Relaxed surfaces of La3IrO7 (Cmcm)

Miller indices refer to the conventional cell with roughly a = 11.2 Å, b = 7.4 Å, c = 7.6 Å. A slab's termination, or an adsorbate's site, needn't be the most stable one. Unless it was free, the lattice is the bulk crystal's, which may come from another functional.

A (111) slab (12 Ir, 36 La and 84 O atoms, net moment 0.8 μB), relaxed in r2SCAN with the first 64 atoms held:
132
Lattice="10.1722 0 0 -3.5055 13.0381 0 0 0 31.5298" pbc="T T F"
La 0.4 3.649 12.33
La -1.353 10.168 12.33
O 8.99 0.739 12.622
O 4.757 5.409 12.632
O 7.238 7.258 12.622
O 3.004 11.928 12.632
O 2.648 3.3 13.292
O 0.895 9.82 13.292
Ir 2.696 1.332 13.359
La 6.905 4.592 13.359
O 0.991 5.883 13.425
Ir 0.943 7.851 13.359
La 5.153 11.111 13.359
O -0.762 12.402 13.425
O 6.573 1.926 14.096
O 9.054 3.774 14.085
O 4.821 8.445 14.096
O 7.301 10.293 14.085
La 3.239 5.535 14.388
La 1.486 12.054 14.388
O 1.188 1.376 14.625
O -0.565 7.895 14.625
O 3.877 1.272 14.989
La 8.846 1.623 15.016
O 2.124 7.791 14.989
La 7.093 8.142 15.016
O 5.018 3.938 15.296
O 7.434 5.867 15.336
O 3.266 10.457 15.296
O 5.682 12.386 15.336
Ir 5.542 2.097 15.765
La -0.42 5.357 15.765
Ir 3.789 8.616 15.765
La -2.173 11.876 15.765
O 6.066 0.257 16.234
O 1.897 4.847 16.194
O 4.313 6.776 16.234
O 0.144 11.366 16.194
La 2.238 2.571 16.514
O 7.207 2.923 16.541
La 0.486 9.09 16.514
O 5.454 9.442 16.541
O -0.276 2.819 16.905
O -2.029 9.338 16.905
La 6.092 5.179 17.142
La 4.339 11.698 17.142
O 2.03 0.421 17.445
O 4.511 2.269 17.434
O 0.277 6.94 17.445
O 2.758 8.788 17.434
O 8.341 4.831 18.105
O 6.588 11.35 18.105
O 8.436 0.894 18.238
Ir 8.388 2.863 18.171
La 2.426 6.122 18.171
O 6.683 7.413 18.238
Ir 6.636 9.382 18.171
La 0.673 12.641 18.171
O 2.094 3.456 18.908
O 4.575 5.305 18.898
O 0.341 9.975 18.908
O 2.822 11.824 18.898
La 0.512 0.546 19.2
La -1.24 7.065 19.2
O 4.463 7.778 6.71
Ir 3.867 8.297 8.225
O -0.059 4.667 8.634
O 3.647 10.037 8.708
La 1.197 2.819 8.882
O 3.364 2.332 9.302
O -1.127 7.129 9.318
O 0.859 0.341 9.384
La 8.013 4.383 9.537
O 3.377 7.132 9.565
La 5.928 10.689 9.673
La 1.027 6.457 10.079
O 2.014 12.682 10.097
La 3.296 0.081 10.185
O 6.616 6.298 10.209
O 4.956 12.785 10.16
O 9.503 2.44 10.415
O 1.872 4.413 10.607
O 7.341 8.927 10.607
O -0.048 10.89 10.6
Ir 8.142 7.194 10.936
La 2.223 10.526 10.901
Ir 10.026 0.531 11.003
O 6.497 3.365 11.134
La 4.059 3.571 11.158
O 4.634 9.877 11.346
O -1.244 5.343 11.387
La 6.769 0.971 11.49
O 6.96 11.708 11.533
La 4.93 7.577 11.631
O 1.541 1.432 11.741
O -0.276 7.927 11.721
O 4.233 1.327 12.098
O 2.36 7.749 12.065
O 6.834 2.904 19.459
O 5.196 9.348 19.527
O -0.642 2.841 19.816
La 4.359 3.032 19.771
O -2.364 9.283 19.8
O 0.641 5.562 19.951
La 2.659 9.763 20.061
O -1.383 11.908 20.153
La 5.379 6.995 20.298
O 4.578 0.785 20.365
Ir 1.056 3.667 20.518
O 3.029 7.397 20.597
Ir -0.645 10.068 20.591
La 7.039 0.26 20.673
O 7.426 6.194 20.865
O 0.104 8.284 20.948
O 5.862 13.023 20.964
O 1.581 1.807 21.109
O 2.75 4.474 21.22
La 7.769 3.976 21.365
O 0.862 10.932 21.389
La 6.344 10.882 21.422
O 4.021 11.063 21.485
O 5.219 4.147 21.873
La 1.398 6.485 21.915
O -0.003 4.002 22.136
La -0.461 12.927 22.072
O -1.604 10.087 22.171
O 7.775 1.864 22.333
La -0.187 1.472 22.742
Ir 3.659 3.834 22.871
O -2.524 12.632 22.987
O 3.516 2.239 23.569
O 2.698 5.219 23.588

A (130) slab (12 Ir, 36 La and 84 O atoms), relaxed in r2SCAN:
132
Lattice="7.6096 0 0 0 17.2964 0 0 0 30.1874" pbc="T T F"
O 2.925 3.548 7.426
O 5.41 5.148 7.909
Ir 3.643 4.956 8.209
O 5.742 9.529 8.601
O 4.112 15.92 8.558
La 5.91 2.679 8.663
La 2.108 14.635 8.676
O 7.492 15.422 8.814
O 1.903 9.633 8.943
O 0.278 3.596 9.021
O 5.675 12.368 9.077
La 1.891 2.034 9.248
La 7.542 10.89 9.23
La 3.901 10.825 9.286
O 1.92 12.552 9.32
O 7.294 0.92 9.364
O 3.351 6.277 9.417
La 5.761 7.448 9.489
O 4.255 1.189 9.708
O 0.198 6.635 9.719
O 1.936 16.87 9.687
Ir 0.028 16.542 10.296
Ir 3.869 16.637 10.255
La 1.831 7.986 10.554
O 5.68 3.388 10.793
La 5.759 13.771 10.848
O 3.407 14.722 10.809
O 5.75 16.325 10.884
La 0.084 4.749 11.116
O 4.137 9.053 11.11
O 7.262 9.126 11.127
O 2.043 3.112 11.22
O 0.379 14.845 11.35
O 5.636 6.186 11.501
O 7.352 11.867 11.545
O 4.122 11.811 11.607
La 3.867 4.655 11.761
La 1.932 12.954 11.822
O 0.293 0.264 11.944
O 3.531 0.044 12.04
O 1.958 6.088 12.011
O 1.916 10.341 12.007
La 5.678 1.377 12.077
Ir 0.021 10.203 12.655
Ir 3.791 10.164 12.669
La 1.889 1.737 13.183
O 5.703 10.068 13.303
O 5.646 14.281 13.256
O 4.139 2.809 13.44
O 7.288 2.831 13.429
La 5.716 7.506 13.407
O 3.495 8.554 13.724
O 0.305 8.548 13.763
O 1.962 14.172 13.775
La 0.012 15.693 13.77
O 5.746 17.184 13.94
La 3.833 15.719 13.974
O 4.147 5.532 14.136
O 7.253 5.568 14.162
O 0.34 11.309 14.201
O 3.468 11.278 14.242
La 1.899 6.659 14.257
O 1.902 4.031 14.411
O 1.872 17.084 14.434
La 5.689 12.34 14.495
Ir 7.599 3.907 15.031
Ir 3.795 3.87 15.126
O 5.708 3.748 15.745
O 5.676 7.99 15.722
La 1.885 12.734 15.66
La 5.706 1.119 15.897
O 7.273 13.796 15.913
O 0.343 2.244 16.022
O 3.448 2.21 15.991
O 4.145 13.765 15.954
O 1.942 7.889 16.215
La 0.028 9.355 16.182
La 3.817 9.38 16.387
O 5.766 10.902 16.38
O 4.11 16.525 16.392
O 7.299 16.52 16.43
La 1.91 0.271 16.749
O 3.486 4.946 16.733
O 0.335 4.968 16.712
O 1.842 10.793 16.9
O 1.899 15.006 16.852
La 5.692 6.04 16.974
Ir 3.826 14.872 17.501
Ir 7.596 14.91 17.486
O 5.761 1.69 18.142
La 1.876 6.4 18.078
O 7.338 7.732 18.116
O 5.721 14.734 18.147
O 4.099 7.515 18.211
La 5.737 12.121 18.333
La 0.062 3.12 18.396
O 0.317 13.264 18.548
O 3.546 13.209 18.609
O 1.834 1.592 18.654
O 4.184 10.229 18.808
O 5.85 4.666 18.937
La 3.889 3.031 19.039
O 3.458 15.949 19.028
O 0.332 16.022 19.044
O 1.946 8.749 19.272
O 7.212 10.35 19.344
La 1.954 11.303 19.308
O 1.873 4.39 19.364
La 5.636 17.091 19.602
Ir 0.065 8.437 19.901
Ir 3.833 8.531 19.86
O 4.004 1.144 20.437
O 0.449 6.592 20.45
O 5.741 8.204 20.468
La 1.957 0.333 20.668
O 7.158 1.51 20.729
O 3.49 6.856 20.791
O 5.725 12.523 20.832
La 5.696 5.742 20.91
La 3.738 14.186 20.925
La 0.097 14.25 20.868
O 4.082 4.181 21.134
O 1.871 12.708 21.078
O 5.708 15.442 21.211
O 3.688 9.649 21.344
La 2.105 5.098 21.493
La 5.912 10.439 21.479
O 0.308 9.158 21.596
O 1.937 15.547 21.552
Ir 7.446 2.823 21.948
O 1.603 2.631 22.253
O 6.719 4.224 22.735

A (512) slab (12 Ir, 36 La and 84 O atoms, net moment 0.8 μB), relaxed in r2SCAN with the first 54 atoms held:
132
Lattice="10.1722 0 0 -0.2388 16.7262 0 0 0 28.9224" pbc="T T F"
La 1.162 10.327 12.135
O 9.657 2.628 12.246
O 6.968 2.995 12.152
O 4.23 15.575 12.208
O 4.518 7.624 12.324
O 4.779 4.582 12.399
La 2.888 13.669 12.527
O 5.136 12.662 12.713
Ir 8.15 1.557 12.923
Ir 8.03 9.92 12.923
O 0.752 7.179 13.133
La 3 6.172 13.319
O 1.109 15.259 13.447
O 1.37 12.217 13.522
O 6.642 0.487 13.6
O 1.658 4.266 13.637
O 9.331 0.12 13.694
La 4.727 9.513 13.71
O 1.855 1.221 13.807
La 9.513 4.894 13.861
O 6.999 8.567 13.914
La 9.394 13.257 13.861
La 4.127 0.274 14.011
O 9.695 9.668 14.027
O 7.195 5.521 14.084
O 2.212 9.301 14.121
O 7.245 14.297 14.199
O 7.506 11.255 14.275
La 5.853 3.615 14.403
O 8.102 2.609 14.588
Ir 0.704 8.23 14.798
Ir 0.585 16.593 14.798
O 3.479 13.851 15.009
La 5.727 12.845 15.194
O 4.074 5.206 15.322
O 4.336 2.164 15.398
O 9.368 7.159 15.476
O 4.385 10.939 15.513
O 1.885 6.792 15.57
La 7.453 16.186 15.586
La 2.187 3.203 15.736
O 4.582 7.894 15.683
La 2.068 11.566 15.736
O 9.726 15.239 15.79
La 6.854 6.947 15.887
O 2.25 16.34 15.903
O 9.922 12.194 15.96
O 4.939 15.974 15.997
O 0.038 4.243 16.075
O 0.3 1.201 16.15
La 8.58 10.288 16.278
O 0.657 9.281 16.464
Ir 3.55 6.54 16.674
Ir 3.431 14.903 16.674
O 2.509 12.072 7.972
La 0.654 10.182 8.354
O 3.204 14.717 8.443
O 0.442 13.876 8.462
O 8.81 11.08 8.575
La 5.218 13.539 8.596
O 9.477 8.338 8.745
Ir 2.037 13.372 9.21
O 5.226 10.668 9.45
La 7.477 9.321 9.53
O 5.703 15.376 9.635
O 5.712 1.803 9.921
O 6.03 7.594 9.876
La 8.997 12.834 10.043
O 3.602 3.53 10.141
O 1.573 9.13 10.113
La 3.696 16.591 10.093
O 6.324 4.466 10.165
O 1.064 11.978 10.241
La 8.291 3.301 10.344
La 3.814 8.259 10.284
O 3.823 12.944 10.331
O 6.614 12.826 10.392
O 1.857 0.937 10.504
La 0.203 7.131 10.637
O 1.764 14.702 10.663
O 2.373 6.507 10.877
Ir 5.156 3.183 11.025
Ir 5.159 11.586 11.09
O 8.233 0.616 11.267
O 8.906 5.29 11.289
La 0.1 16.287 11.532
O 8.59 8.601 11.553
O 8.859 14.413 11.723
La 2.001 2.794 11.839
La 6.584 6.367 11.767
O 6.396 10.171 11.803
O 3.65 10.444 11.763
La 6.574 15.081 11.901
O 9.052 11.319 11.99
O 4.204 1.915 12.188
O 6.417 3.677 16.76
La 8.567 2.773 16.921
O 1.935 13.619 17.126
O 7.231 14.247 17.22
O 7.35 0.95 17.344
O 7.06 8.775 17.308
La 0.281 6.221 17.4
O 6.66 11.698 17.368
O 4.543 13.414 17.446
La 5.045 1.451 17.548
O 2.571 5.308 17.728
O 5.285 6.294 17.71
La 4.837 9.74 17.653
La 9.682 13.783 17.738
O 2.767 2.041 17.854
O 7.892 5.868 17.858
La 1.544 0.216 18.093
O 3.03 7.978 18.085
O 2.864 11.04 18.299
O 3.444 15.885 18.318
Ir 6.321 4.651 18.517
Ir 6.232 13.227 18.492
La 1.164 9.504 18.791
O 8.918 9.968 18.944
O -0.086 7.536 19.222
O 0.241 11.912 19.223
La 2.688 13.287 19.224
O 0.899 14.931 19.206
O 5.962 3.116 19.327
La 7.647 7.776 19.381
O 8.007 13.057 19.475
O 5.369 8.554 19.716
La 4.222 6.708 19.786
O 5.22 13.286 19.966
O 6.291 5.863 20.123
Ir 8.697 11.422 20.097
O 8.327 10.99 21.703

A (311) slab (16 Ir, 48 La and 112 O atoms), relaxed in r2SCAN with the first 68 atoms held:
176
Lattice="12.5112 0 0 -0.792 16.6302 0 0 0 27.4833" pbc="T T F"
O 8.192 4.219 11.422
O 1.54 12.534 11.422
O 11.381 4.232 11.451
O 4.729 12.547 11.451
O 5.769 2.627 11.738
O 11.629 10.943 11.738
La 5.254 0.212 11.762
La 11.113 8.527 11.762
O 3.412 4.53 12.127
O 9.271 12.845 12.127
La 1.059 4.545 12.162
O 1.514 6.973 12.164
La 6.919 12.861 12.162
O 7.374 15.288 12.164
Ir 7.601 2.598 12.461
La 4.276 6.756 12.461
Ir 0.95 10.913 12.461
La 10.135 15.071 12.461
La 1.633 0.651 12.76
O 11.791 0.667 12.795
O 7.037 6.539 12.758
O 5.14 8.982 12.795
La 7.492 8.966 12.76
O 0.386 14.854 12.758
O 9.434 2.569 13.184
La 9.949 4.985 13.16
O 2.782 10.884 13.184
La 3.297 13.3 13.16
O 3.822 0.964 13.471
O 7.011 0.977 13.5
O 11.629 6.878 13.528
O 0.359 9.292 13.5
O 9.682 9.279 13.471
O 4.977 15.193 13.528
O 1.514 2.908 13.955
La 4.276 3.274 13.995
O 7.037 3.64 14.035
Ir 0.95 7.431 13.995
O 7.374 11.223 13.955
La 10.135 11.589 13.995
O 0.386 11.955 14.035
Ir 6.809 15.747 13.995
O 1.54 5.571 14.49
O 4.729 5.583 14.519
O 2.782 7.985 14.462
O 7.4 13.886 14.49
O 10.589 13.899 14.519
O 8.642 16.3 14.462
La 11.113 1.563 14.829
O 11.629 3.979 14.806
La 4.462 9.878 14.829
O 4.977 12.294 14.806
O 1.514 0.009 15.232
La 6.919 5.897 15.23
O 9.271 5.881 15.195
O 7.374 8.324 15.232
La 0.267 14.212 15.23
O 2.62 14.196 15.195
Ir 0.95 3.949 15.529
La 10.135 8.107 15.529
Ir 6.809 12.265 15.529
La 3.484 16.422 15.529
La 7.492 2.002 15.827
O 0.386 7.89 15.825
La 0.841 10.317 15.827
O 6.245 16.205 15.825
O 5.14 2.018 15.863
O 10.999 10.333 15.863
O 2.55 0.168 7.976
La 5.098 0.848 8.043
O 8.41 8.483 7.977
La 10.957 9.163 8.043
O 7.464 0.915 8.117
O 1.935 2.796 8.065
O 0.812 9.23 8.117
O 7.795 11.111 8.065
O 3.363 5.76 8.299
O 9.222 14.075 8.299
O 5.545 2.994 8.35
O 11.404 11.309 8.35
Ir 2.004 4.546 8.464
Ir 7.863 12.861 8.464
O -0.043 1.072 8.77
La 5.479 7.143 8.766
O 5.817 9.387 8.77
La 11.338 15.458 8.766
La 7.829 3.052 9.031
O 10.098 3.271 9.03
La 1.177 11.367 9.031
O 3.446 11.586 9.03
O 8.053 5.643 9.168
O 1.402 13.958 9.168
Ir 1.843 1.202 9.324
Ir 7.702 9.517 9.324
O 0.663 5.317 9.455
O 6.523 13.632 9.455
La 10.619 5.409 9.581
O 11.622 7.605 9.602
La 3.967 13.725 9.581
O 4.97 15.921 9.602
La 1.562 7.736 9.678
La 7.422 16.052 9.678
O 3.772 1.344 10.061
O 9.632 9.659 10.061
La 4.296 3.683 10.176
O 3.872 7.904 10.209
La 10.155 11.998 10.176
O 9.731 16.219 10.209
O 7.081 7.943 10.484
O 0.429 16.258 10.484
O 5.695 5.623 10.555
O 11.555 13.938 10.554
La 11.14 1.894 10.674
La 4.488 10.209 10.674
O 8.122 1.527 10.866
O 1.217 2.31 10.865
O 1.471 9.842 10.866
O 7.077 10.625 10.865
Ir 7.603 6.074 10.972
Ir 0.951 14.389 10.972
O 9.483 6.625 11.4
O 2.832 14.94 11.4
O 2.699 3.898 16.278
O 8.559 12.213 16.278
La 3.283 6.321 16.385
La 9.143 14.637 16.385
O 9.745 2.375 16.457
O 3.093 10.69 16.457
O 0.359 2.32 16.551
O 4.91 8.254 16.612
O 6.218 10.635 16.551
O 10.77 16.569 16.612
Ir 0.941 0.461 17.004
Ir 6.8 8.776 17.004
La 10.381 4.654 17.081
La 3.729 12.969 17.081
O 7.745 4.382 17.201
O 0.368 4.981 17.156
O 1.093 12.697 17.201
O 6.228 13.297 17.156
O 2.813 0.952 17.251
O 8.673 9.267 17.251
O 5.256 5.19 17.412
O 11.116 13.505 17.411
O 7.347 6.983 17.513
O 0.696 15.298 17.513
O 10.438 6.894 17.694
O 3.786 15.209 17.694
O 7.725 1.369 18.045
O 1.073 9.684 18.045
La 4.594 2.738 18.203
La 10.453 11.053 18.203
O 2.527 7.276 18.326
La 0.172 7.638 18.277
O 8.387 15.591 18.326
La 6.032 15.953 18.277
La 10.055 1.177 18.425
La 3.403 9.492 18.425
Ir 6.839 5.312 18.538
Ir 0.187 13.628 18.538
O 0.446 0.85 18.787
La 0.82 3.248 18.837
O 6.305 9.165 18.787
La 6.68 11.563 18.837
O 11.052 3.27 18.939
O 4.401 11.585 18.939
O 5.145 0.718 19.264
La 8.986 8.147 19.292
O 11.004 9.033 19.264
La 2.334 16.462 19.292
O 2.795 2.458 19.533
O 8.655 10.773 19.533
O 6.15 4.042 19.612
O -0.502 12.357 19.612
O 7.963 5.939 19.834
O 1.31 14.255 19.835

A (001) slab (8 Ir, 24 La and 56 O atoms), relaxed in r2SCAN with the first 30 atoms held:
88
Lattice="6.7504 0 0 1.4679 12.4248 0 0 0 29.2753" pbc="T T F"
O 2.485 1.21 13.209
O 6.892 2.764 13.209
O 6.594 7.423 13.209
O 4.25 8.977 13.209
La 0 0 13.527
Ir 2.055 3.106 13.527
La 4.109 6.212 13.527
Ir 6.164 9.319 13.527
O 3.968 3.448 13.846
O 1.624 5.002 13.845
O 1.327 9.661 13.846
O 5.733 11.215 13.845
La 3.37 0.587 15.43
O 5.657 0.999 15.43
O 1.69 2.555 15.43
La 5.971 3.331 15.43
O 5.457 5.597 15.43
La 7.479 6.799 15.43
O 3.016 7.212 15.43
O 5.799 8.767 15.43
La 3.33 9.543 15.43
O 2.816 11.809 15.43
O 3.968 3.448 17.013
O 1.624 5.002 17.014
O 1.327 9.661 17.013
O 5.733 11.215 17.014
La 0 0 17.332
Ir 2.055 3.106 17.332
La 4.109 6.212 17.332
Ir 6.164 9.319 17.332
O 5.456 1.084 7.876
O 1.764 2.649 7.862
O 5.677 5.477 7.911
O 2.812 7.293 7.883
O 5.871 8.864 7.857
O 3.037 11.69 7.912
La 3.223 0.783 7.951
La 6.163 3.251 7.988
La 7.327 7 7.95
La 3.522 9.463 7.991
O 4.008 3.489 9.35
O 1.369 9.7 9.347
O 1.648 4.989 9.4
O 5.765 11.21 9.394
La 3.992 6.013 9.59
La 8.103 12.23 9.591
Ir 2.062 3.13 9.764
Ir 6.174 9.348 9.762
O 2.519 1.297 10.131
O 6.879 2.796 10.128
O 6.62 7.511 10.129
O 4.239 9.029 10.133
O 5.383 0.58 11.585
La 4.891 2.851 11.622
O 5.185 5.208 11.592
O 2.742 6.792 11.582
La 2.251 9.067 11.625
O 2.544 11.425 11.594
O 2.447 3.677 11.661
La 0.712 5.609 11.667
O 6.562 9.896 11.655
La 4.825 11.811 11.664
O 6.557 7.406 17.647
O 4.233 8.95 17.645
O 2.508 1.244 17.703
O 6.884 2.707 17.651
La 4.954 2.839 19.179
O 2.408 3.722 19.155
O 6.531 9.843 19.154
O 5.395 0.568 19.323
La 0.721 5.773 19.328
O 2.88 6.786 19.292
La 2.298 9.109 19.303
O 2.503 11.499 19.256
O 5.207 5.165 19.367
La 4.881 11.742 19.405
O 7.476 7.879 20.692
O 4.211 9.812 20.676
O 6.928 2.473 20.779
Ir 2.023 2.827 20.872
Ir 5.914 8.939 20.9
La 0.034 0.023 21.075
O 2.322 0.949 21.099
La 3.817 5.718 21.161
O 3.854 3.224 21.287
O 1.685 4.784 21.259
O 6.792 10.653 21.328
O 5.102 7.592 21.818
